Relaxed surfaces of Ba2Lu2O5 (Pbam)

Miller indices refer to the conventional cell with roughly a = 6.2 Å, b = 12.2 Å, c = 4.2 Å. A slab's termination, or an adsorbate's site, needn't be the most stable one. Unless it was free, the lattice is the bulk crystal's, which may come from another functional.

A (110) slab (8 Ba, 8 Lu and 20 O atoms), relaxed in r2SCAN:
36
Lattice="4.1472 0 0 0 13.5668 0 0 0 25.799" pbc="T T F"
O 0 9.538 7.876
Lu 2.074 10.148 8.193
Ba 0 3.546 8.612
O 0 1.028 8.914
O 2.074 12.033 8.941
O 2.074 5.592 8.96
Lu 2.074 0.58 9.394
Ba 0 7.494 9.502
O 2.074 2.77 10.108
O 2.074 9.253 10.075
Ba 0 11.594 10.74
Lu 2.074 4.881 10.88
O 0 4.577 11.343
O 2.074 13.492 11.395
O 2.074 6.765 11.925
Ba 0 2.003 12.054
Lu 2.074 8.799 12.244
O 0 9.433 12.387
O 0 12.473 13.412
Lu 2.074 13.108 13.555
Ba 0 6.337 13.745
O 2.074 1.575 13.874
O 2.074 8.415 14.404
O 0 3.763 14.456
Lu 2.074 3.458 14.919
Ba 0 10.313 15.059
O 2.074 5.57 15.691
O 2.074 12.654 15.724
Ba 0 0.846 16.297
Lu 2.074 7.76 16.405
O 2.074 2.747 16.839
O 0 7.312 16.885
O 2.074 9.874 16.858
Ba 0 4.794 17.187
Lu 2.074 11.758 17.606
O 0 12.369 17.923
